Relaxed surfaces of CsAg2Te2 (I4/mmm)

Miller indices refer to the conventional cell with roughly a = 4.6 Å, c = 15.3 Å. A slab's termination, or an adsorbate's site, needn't be the most stable one. Unless it was free, the lattice is the bulk crystal's, which may come from another functional.

A (001) slab with CO2H added as an adsorbate (8 Ag, 1 C, 4 Cs, 1 H, 2 O and 8 Te atoms), relaxed in r2SCAN with the first 11 atoms held:
24
Lattice="6.3177 0 0 0 6.3177 0 0 0 32.8302" pbc="T T F"
Cs 0 0 7.434
Te 3.159 0 9.304
Te 0 3.159 9.304
Ag 1.565 1.565 11.064
Ag 4.753 1.565 11.064
Ag 1.565 4.753 11.064
Ag 4.753 4.753 11.064
Te 0 0 12.844
Te 3.159 3.159 12.797
Cs 3.159 0 15.165
Cs 0 3.159 15.165
Te 3.128 3.211 17.519
Te 0.037 6.281 17.516
Ag 4.574 1.37 19.055
Ag 1.742 1.37 19.156
Ag 4.719 4.714 19.282
Ag 1.585 4.678 19.402
Te 6.26 3.149 21.12
Te 3.217 6.289 21.132
H 0.777 5.834 22.001
C 6.177 4.423 22.922
O 0.35 5.654 22.868
Cs 3.031 2.957 23.32
O 5.724 3.996 23.964

A (001) slab with CO2H added as an adsorbate (8 Ag, 1 C, 4 Cs, 1 H, 2 O and 8 Te atoms), relaxed in r2SCAN with the first 11 atoms held:
24
Lattice="6.3177 0 0 0 6.3177 0 0 0 32.8302" pbc="T T F"
Cs 0 0 7.434
Te 3.159 0 9.304
Te 0 3.159 9.304
Ag 1.565 1.565 11.064
Ag 4.753 1.565 11.064
Ag 1.565 4.753 11.064
Ag 4.753 4.753 11.064
Te 0 0 12.844
Te 3.159 3.159 12.797
Cs 3.159 0 15.165
Cs 0 3.159 15.165
Te 3.159 3.212 17.52
Te 0 6.289 17.5
Ag 1.744 1.366 19.104
Ag 4.574 1.366 19.104
Ag 1.602 4.719 19.333
Ag 4.715 4.719 19.333
Te 0 3.143 21.083
Te 3.159 6.3 21.139
H 0 5.967 21.867
O 0 5.697 22.803
C 0 4.37 22.909
Cs 3.159 2.997 23.322
O 0 3.852 24.007

A (001) slab with CO2H added as an adsorbate (8 Ag, 1 C, 4 Cs, 1 H, 2 O and 8 Te atoms), relaxed in r2SCAN with the first 11 atoms held:
24
Lattice="6.3177 0 0 0 6.3177 0 0 0 32.8302" pbc="T T F"
Cs 0 0 7.434
Te 3.159 0 9.304
Te 0 3.159 9.304
Ag 1.565 1.565 11.064
Ag 4.753 1.565 11.064
Ag 1.565 4.753 11.064
Ag 4.753 4.753 11.064
Te 0 0 12.844
Te 3.159 3.159 12.797
Cs 3.159 0 15.165
Cs 0 3.159 15.165
Te 3.159 3.223 17.487
Te 0 6.274 17.514
Ag 1.741 1.39 19.072
Ag 4.577 1.39 19.072
Ag 1.616 4.703 19.33
Ag 4.702 4.703 19.33
Te 3.159 0.037 21.105
Te 0 3.152 21.141
O 0 5.854 22.34
C 0 4.595 22.764
H 0 0.136 23.105
Cs 3.159 3.155 23.17
O 0 4.289 23.947

A (001) slab (8 Ag, 4 Cs and 8 Te atoms), relaxed in r2SCAN with the first 11 atoms held:
20
Lattice="6.3177 0 0 0 6.3177 0 0 0 32.8302" pbc="T T F"
Cs 0 0 7.434
Te 3.159 0 9.304
Te 0 3.159 9.304
Ag 1.565 1.565 11.064
Ag 4.753 1.565 11.064
Ag 1.565 4.753 11.064
Ag 4.753 4.753 11.064
Te 0 0 12.844
Te 3.159 3.159 12.797
Cs 3.159 0 15.165
Cs 0 3.159 15.165
Te 6.315 0.006 17.533
Te 3.153 3.166 17.491
Ag 1.606 1.582 19.27
Ag 4.725 1.601 19.273
Ag 1.586 4.73 19.273
Ag 4.742 4.712 19.268
Te 0.014 3.143 21.034
Te 3.177 6.303 21.032
Cs 3.165 3.151 22.893
